Relaxed crystal structures

Ti8O15 (Cmm2), relaxed in r2SCAN:
{"group": "Cmm2", "cell": {"a": 7.55, "b": 7.517, "c": 9.605}, "sites": [["Ti", "2a", 0, 0, 0.985], ["Ti", "2b", 0, 0.5, -0.0019], ["Ti", "4e", 0, 0.2527, 0.2433], ["Ti", "4c", 0.25, 0.25, 0.4923], ["Ti", "4d", 0.2534, 0, 0.7423], ["O", "2a", 0, 0, 0.7803], ["O", "2b", 0, 0.5, 0.1996], ["O", "2b", 0, 0.5, 0.7869], ["O", "4e", 0, 0.2418, 0.0396], ["O", "4e", 0, 0.2289, 0.4486], ["O", "4c", 0.25, 0.25, 0.2825], ["O", "4c", 0.25, 0.25, 0.6983], ["O", "4d", 0.2682, 0, 0.5339], ["O", "4d", 0.2526, 0, 0.9499]]}

Ti8O15 (C2/m), relaxed in r2SCAN:
{"group": "C2/m", "cell": {"a": 21.531, "b": 3.837, "c": 6.642, "beta": 107.02}, "sites": [["Ti", "4i", 0.0341, 0, 0.2811], ["Ti", "4i", 0.5659, 0, 0.9214], ["Ti", "4i", 0.175, 0, 0.2176], ["Ti", "4i", 0.694, 0, 0.8475], ["O", "4i", 0.5308, 0, 0.2069], ["O", "4i", 0.0589, 0, 0.9668], ["O", "4i", 0.6601, 0, 0.1228], ["O", "4i", 0.206, 0, 0.9377], ["O", "4i", 0.1249, 0, 0.3868], ["O", "4i", 0.2609, 0, 0.3476], ["O", "4i", 0.6082, 0, 0.7197], ["O", "2c", 0, 0, 0.5]]}

Ti8O15 (C2/m), relaxed in r2SCAN:
{"group": "C2/m", "cell": {"a": 17.149, "b": 3.744, "c": 12.166, "beta": 134.29}, "sites": [["Ti", "4i", 0.0829, 0, 0.2428], ["Ti", "4i", 0.7743, 0, 0.3563], ["Ti", "4i", 0.1351, 0, 0.0546], ["Ti", "4i", 0.8242, 0, 0.1568], ["O", "4i", 0.6125, 0, 0.2515], ["O", "4i", 0.2307, 0, 0.2925], ["O", "4i", 0.6713, 0, 0.0896], ["O", "4i", 0.2789, 0, 0.0969], ["O", "4i", 0.0623, 0, 0.8369], ["O", "4i", 0.8782, 0, 0.3436], ["O", "4i", 0.1511, 0, 0.4493], ["O", "2a", 0, 0, 0]]}

Ti8O15 (C2/m), relaxed in r2SCAN:
{"group": "C2/m", "cell": {"a": 45.556, "b": 3.79, "c": 6.124, "beta": 95.17}, "sites": [["Ti", "4i", 0.0036, 0, 0.279], ["Ti", "4i", 0.4632, 0, 0.9484], ["Ti", "4i", 0.9319, 0, 0.292], ["Ti", "4i", 0.3984, 0, 0.9133], ["Ti", "4i", 0.866, 0, 0.2505], ["Ti", "4i", 0.3325, 0, 0.8762], ["Ti", "4i", 0.7998, 0, 0.209], ["Ti", "4i", 0.2664, 0, 0.8338], ["O", "4i", 0.5001, 0, 0.2173], ["O", "4i", 0.9698, 0, 0.9963], ["O", "4i", 0.4344, 0, 0.1868], ["O", "4i", 0.8999, 0, 1.0132], ["O", "4i", 0.3665, 0, 0.154], ["O", "4i", 0.8331, 0, 0.9714], ["O", "4i", 0.2999, 0, 0.1139], ["O", "4i", 0.7666, 0, 0.9287], ["O", "4i", 0.9689, 0, 0.4631], ["O", "4i", 0.9, 0, 0.4392], ["O", "4i", 0.8332, 0, 0.3968], ["O", "4i", 0.7668, 0, 0.3547], ["O", "4i", 0.4307, 0, 0.7561], ["O", "4i", 0.3655, 0, 0.7273], ["O", "4i", 0.2995, 0, 0.6879]]}

Ti6O11 (C2/m), relaxed in r2SCAN:
{"group": "C2/m", "cell": {"a": 15.245, "b": 3.808, "c": 15.154, "beta": 89.69}, "sites": [["Ti", "4i", 0.0852, 0, 0.9719], ["Ti", "4i", 0.7214, 0, 0.0561], ["Ti", "4i", 0.1122, 0, 0.175], ["Ti", "4i", 0.7732, 0, 0.2454], ["Ti", "4i", 0.153, 0, 0.3682], ["Ti", "4i", 0.81, 0, 0.4386], ["O", "4i", 0.6089, 0, 0.9862], ["O", "4i", 0.1996, 0, 0.0557], ["O", "4i", 0.6497, 0, 0.1703], ["O", "4i", 0.2359, 0, 0.2506], ["O", "4i", 0.6896, 0, 0.361], ["O", "4i", 0.2734, 0, 0.4451], ["O", "4i", 0.0202, 0, 0.0954], ["O", "4i", 0.8242, 0, 0.1338], ["O", "4i", 0.0667, 0, 0.2849], ["O", "4i", 0.1051, 0, 0.4782], ["O", "4i", 0.8579, 0, 0.3277]]}

Ti9O17 (Cm), relaxed in r2SCAN:
{"group": "Cm", "cell": {"a": 9.939, "b": 3.72, "c": 16.244, "beta": 96.53}, "sites": [["Ti", "2a", 0.8049, 0, 0], ["Ti", "2a", 0.1458, 0, 0.1232], ["Ti", "2a", 0.0997, 0, 0.8755], ["Ti", "2a", 0.8865, 0, 0.198], ["Ti", "2a", 0.8242, 0, 0.8178], ["Ti", "2a", 0.0766, 0, 0.3569], ["Ti", "2a", 0.9132, 0, 0.6556], ["Ti", "2a", 0.8104, 0, 0.4263], ["Ti", "2a", 0.6292, 0, 0.6046], ["O", "2a", 0.2387, 0, 0.0041], ["O", "2a", 0.6963, 0, 0.1114], ["O", "2a", 0.6501, 0, 0.8943], ["O", "2a", 0.9609, 0, 0.0838], ["O", "2a", 0.9377, 0, 0.9288], ["O", "2a", 0.3362, 0, 0.1829], ["O", "2a", 0.2828, 0, 0.8285], ["O", "2a", 0.0784, 0, 0.2265], ["O", "2a", 0.9993, 0, 0.7699], ["O", "2a", 0.8811, 0, 0.3093], ["O", "2a", 0.7365, 0, 0.7017], ["O", "2a", 0.6185, 0, 0.357], ["O", "2a", 0.4372, 0, 0.6393], ["O", "2a", 0.2667, 0, 0.4126], ["O", "2a", 0.0868, 0, 0.6057], ["O", "2a", 0.9932, 0, 0.4519], ["O", "2a", 0.7735, 0, 0.5414]]}

Ti9O17 (Cm), relaxed in r2SCAN:
{"group": "Cm", "cell": {"a": 5.341, "b": 31.396, "c": 3.755, "beta": 111.24}, "sites": [["Ti", "2a", 0, 0, 0], ["Ti", "4b", 0.3548, 0.062, 0.6831], ["Ti", "4b", 0.9033, 0.0972, 0.9513], ["Ti", "4b", 0.5933, 0.1789, 0.8275], ["Ti", "4b", 0.157, 0.2106, 0.0853], ["O", "2a", 0.1388, 0, 0.5717], ["O", "4b", 0.7115, 0.0408, 0.8521], ["O", "4b", 0.256, 0.0563, 0.1317], ["O", "4b", 0.9926, 0.0918, 0.4954], ["O", "4b", 0.5337, 0.1156, 0.7863], ["O", "4b", 0.9595, 0.1572, 0.9663], ["O", "4b", 0.5171, 0.1818, 0.2812], ["O", "4b", 0.2297, 0.2021, 0.6183], ["O", "4b", 0.7995, 0.2317, 0.0078]]}

Ti5O9 (Cm), relaxed in r2SCAN:
{"group": "Cm", "cell": {"a": 5.267, "b": 17.282, "c": 3.707, "beta": 110.93}, "sites": [["Ti", "2a", 0, 0, 0], ["Ti", "4b", 0.3556, 0.1149, 0.6948], ["Ti", "4b", 0.887, 0.1788, 0.948], ["O", "2a", 0.1361, 0, 0.5741], ["O", "4b", 0.7143, 0.0737, 0.8374], ["O", "4b", 0.2585, 0.0995, 0.1377], ["O", "4b", 0.9894, 0.1659, 0.4848], ["O", "4b", 0.5215, 0.2127, 0.8774]]}

Ti9O17 (Cmcm), relaxed in r2SCAN:
{"group": "Cmcm", "cell": {"a": 3.755, "b": 10.012, "c": 31.54}, "sites": [["Ti", "4c", 0, 0.9905, 0.25], ["Ti", "8f", 0, 0.6686, 0.188], ["Ti", "8f", 0, 0.942, 0.1538], ["Ti", "8f", 0, 0.7916, 0.0714], ["Ti", "8f", 0, 0.0751, 0.0412], ["O", "4c", 0, 0.5596, 0.25], ["O", "8f", 0, 0.8458, 0.2095], ["O", "8f", 0, 0.1189, 0.194], ["O", "8f", 0, 0.4871, 0.1591], ["O", "8f", 0, 0.7579, 0.1349], ["O", "8f", 0, 0.9729, 0.0942], ["O", "8f", 0, 0.2543, 0.0689], ["O", "8f", 0, 0.611, 0.046], ["O", "8f", 0, 0.8914, 0.0194]]}

Ti9O17 (C2/m), relaxed in r2SCAN:
{"group": "C2/m", "cell": {"a": 9.997, "b": 3.786, "c": 15.609, "beta": 90.19}, "sites": [["Ti", "2a", 0, 0, 0], ["Ti", "4i", 0.6618, 0, 0.1261], ["Ti", "4i", 0.933, 0, 0.1873], ["Ti", "4i", 0.7895, 0, 0.3593], ["Ti", "4i", 0.0727, 0, 0.4144], ["O", "2b", 0, 0.5, 0], ["O", "4i", 0.8324, 0, 0.0764], ["O", "4i", 0.1113, 0, 0.112], ["O", "4i", 0.4766, 0, 0.1809], ["O", "4i", 0.7494, 0, 0.2297], ["O", "4i", 0.9679, 0, 0.31], ["O", "4i", 0.2524, 0, 0.3625], ["O", "4i", 0.6071, 0, 0.4066], ["O", "4i", 0.8898, 0, 0.4621]]}
